Relaxed point defects in Pt3Au2 (Cmcm)

Each is one defect in a periodic cell, named by the atoms that it adds and removes. Nearby atoms may have rearranged, and its site needn't be the most stable one. Unless it was free, the lattice is the bulk crystal's, which may come from another functional.

One interstitial B atom (Au80BPt120), relaxed in r2SCAN with the lattice free:
201
Lattice="7.0168 -4.6627 0 14.0336 0 0 0 0 49.6515" pbc="T T T"
Pt 0.008 -0.003 0.007
Pt 2.815 -0.003 0.007
Pt 5.622 -0.004 0.006
Pt 8.428 -0.003 0.006
Pt 11.235 -0.004 0.006
Pt 4.218 -2.08 1.17
Pt 7.025 -2.079 1.171
Pt 9.831 -2.079 1.171
Pt 12.638 -2.08 1.17
Pt 15.445 -2.079 1.17
Pt 8.428 -4.161 2.353
Pt 11.235 -4.162 2.352
Pt 14.042 -4.161 2.352
Pt 16.848 -4.161 2.352
Pt 19.655 -4.162 2.352
Pt 2.815 -1.597 3.524
Pt 5.622 -1.597 3.524
Pt 8.428 -1.597 3.525
Pt 11.235 -1.597 3.524
Pt 14.042 -1.597 3.524
Pt 7.025 -3.715 4.707
Pt 9.832 -3.715 4.707
Pt 12.638 -3.716 4.707
Pt 15.445 -3.715 4.707
Pt 18.252 -3.716 4.707
Au 4.218 -1.195 5.987
Au 7.025 -1.195 5.987
Au 9.832 -1.195 5.987
Au 12.638 -1.195 5.987
Au 15.445 -1.195 5.987
Au 5.621 -3.363 7.248
Au 8.428 -3.363 7.248
Au 11.235 -3.363 7.248
Au 14.042 -3.363 7.248
Au 16.848 -3.363 7.248
Au 2.815 -0.865 8.584
Au 5.621 -0.866 8.584
Au 8.428 -0.865 8.584
Au 11.235 -0.866 8.584
Au 14.042 -0.865 8.584
Au 7.025 -3.031 9.891
Au 9.832 -3.031 9.891
Au 12.638 -3.031 9.891
Au 15.445 -3.03 9.891
Au 18.252 -3.031 9.891
Pt 1.411 -0.5 11.093
Pt 4.218 -0.5 11.093
Pt 7.025 -0.5 11.093
Pt 9.831 -0.5 11.093
Pt 12.638 -0.5 11.093
Pt 5.621 -2.613 12.4
Pt 8.428 -2.612 12.4
Pt 11.235 -2.613 12.4
Pt 14.042 -2.612 12.4
Pt 16.848 -2.612 12.4
Pt 1.411 -0.5 13.708
Pt 4.218 -0.5 13.708
Pt 7.025 -0.5 13.708
Pt 9.831 -0.5 13.708
Pt 12.638 -0.5 13.708
Au 7.025 -3.031 14.91
Au 9.832 -3.031 14.91
Au 12.638 -3.031 14.91
Au 15.445 -3.03 14.91
Au 18.252 -3.031 14.91
Au 2.815 -0.865 16.216
Au 5.621 -0.866 16.217
Au 8.428 -0.865 16.217
Au 11.235 -0.866 16.217
Au 14.042 -0.865 16.216
Au 5.621 -3.363 17.553
Au 8.428 -3.363 17.552
Au 11.235 -3.363 17.553
Au 14.042 -3.363 17.553
Au 16.848 -3.363 17.553
Au 4.218 -1.195 18.814
Au 7.025 -1.195 18.813
Au 9.832 -1.195 18.813
Au 12.638 -1.195 18.814
Au 15.445 -1.195 18.814
Pt 7.025 -3.715 20.094
Pt 9.832 -3.715 20.094
Pt 12.638 -3.716 20.094
Pt 15.445 -3.715 20.094
Pt 18.252 -3.716 20.094
Pt 2.815 -1.597 21.277
Pt 5.622 -1.597 21.277
Pt 8.428 -1.597 21.276
Pt 11.235 -1.597 21.277
Pt 14.042 -1.597 21.277
Pt 8.428 -4.161 22.448
Pt 11.235 -4.162 22.448
Pt 14.042 -4.161 22.448
Pt 16.848 -4.161 22.448
Pt 19.655 -4.162 22.448
Pt 4.218 -2.08 23.631
Pt 7.025 -2.079 23.63
Pt 9.831 -2.079 23.63
Pt 12.638 -2.08 23.631
Pt 15.445 -2.079 23.63
Pt 0.008 -0.003 24.794
Pt 2.815 -0.003 24.794
Pt 5.622 -0.004 24.795
Pt 8.428 -0.003 24.795
Pt 11.235 -0.004 24.795
Pt 5.622 -2.591 25.958
Pt 8.428 -2.59 25.956
Pt 11.235 -2.591 25.958
Pt 14.041 -2.59 25.957
Pt 16.849 -2.59 25.957
Pt 1.411 -0.508 27.139
Pt 4.218 -0.509 27.14
Pt 7.024 -0.508 27.14
Pt 9.832 -0.508 27.14
Pt 12.638 -0.509 27.14
Pt 7.025 -3.073 28.311
Pt 9.831 -3.073 28.311
Pt 12.638 -3.074 28.312
Pt 15.445 -3.072 28.309
Pt 18.252 -3.074 28.312
Pt 2.815 -0.955 29.493
Pt 5.621 -0.957 29.496
Pt 8.428 -0.955 29.492
Pt 11.235 -0.957 29.496
Pt 14.042 -0.955 29.493
Au 5.621 -3.48 30.776
Au 8.428 -3.475 30.776
Au 11.235 -3.48 30.776
Au 14.041 -3.476 30.773
Au 16.849 -3.476 30.773
Au 4.216 -1.313 32.04
Au 7.019 -1.311 32.03
Au 9.837 -1.311 32.03
Au 12.64 -1.313 32.04
Au 15.445 -1.303 32.034
Au 7.019 -3.819 33.382
Au 9.837 -3.819 33.382
Au 12.635 -3.809 33.379
Au 15.445 -3.79 33.359
Au 18.255 -3.809 33.379
Au 8.428 -1.66 34.603
Au 2.816 -1.634 34.7
Au 5.618 -1.647 34.694
Au 11.239 -1.647 34.694
Au 14.04 -1.634 34.7
Pt 8.428 -4.174 35.901
Pt 11.234 -4.172 35.914
Pt 19.656 -4.172 35.914
Pt 14.029 -4.143 35.877
Pt 16.861 -4.143 35.877
Pt 7.041 -2.06 37.226
Pt 9.815 -2.06 37.226
Pt 4.256 -2.04 37.226
Pt 12.6 -2.04 37.226
Pt 15.445 -1.983 37.226
B 8.428 -0.391 37.226
Pt 11.234 -4.172 38.538
Pt 19.656 -4.172 38.538
Pt 8.428 -4.174 38.551
Pt 14.029 -4.143 38.575
Pt 16.861 -4.143 38.575
Au 8.428 -1.66 39.849
Au 2.816 -1.634 39.752
Au 5.618 -1.647 39.758
Au 11.239 -1.647 39.758
Au 14.04 -1.634 39.752
Au 7.019 -3.819 41.071
Au 9.837 -3.819 41.071
Au 12.635 -3.809 41.073
Au 15.445 -3.79 41.094
Au 18.255 -3.809 41.073
Au 4.216 -1.313 42.412
Au 7.019 -1.311 42.422
Au 9.837 -1.311 42.422
Au 12.64 -1.313 42.412
Au 15.445 -1.303 42.418
Au 5.621 -3.48 43.677
Au 8.428 -3.475 43.677
Au 11.235 -3.48 43.677
Au 14.041 -3.476 43.679
Au 16.849 -3.476 43.679
Pt 2.815 -0.955 44.959
Pt 5.621 -0.957 44.956
Pt 8.428 -0.955 44.96
Pt 11.235 -0.957 44.956
Pt 14.042 -0.955 44.959
Pt 7.025 -3.073 46.141
Pt 9.831 -3.073 46.141
Pt 12.638 -3.074 46.14
Pt 15.445 -3.072 46.143
Pt 18.252 -3.074 46.14
Pt 1.411 -0.508 47.313
Pt 4.218 -0.509 47.312
Pt 7.024 -0.508 47.312
Pt 9.832 -0.508 47.312
Pt 12.638 -0.509 47.312
Pt 5.622 -2.591 48.494
Pt 8.428 -2.59 48.496
Pt 11.235 -2.591 48.494
Pt 14.041 -2.59 48.495
Pt 16.849 -2.59 48.495
